Relaxed structures: bilayer ZnIn2S4 (group 186)

The layers stand free in vacuum.

One layer alone (2 In, 4 S and 1 Zn atoms), relaxed in r2SCAN+rVV10:
7
Lattice="3.8698 0 0 -1.9349 3.3514 0 0 0 37.8" pbc="T T F"
S 1.935 1.117 20.406
Zn 0 0 20.657
S 0 0 23.519
In 1.935 1.117 24.72
S 0 2.234 26.331
In 0 2.234 28.723
S 0 0 29.86
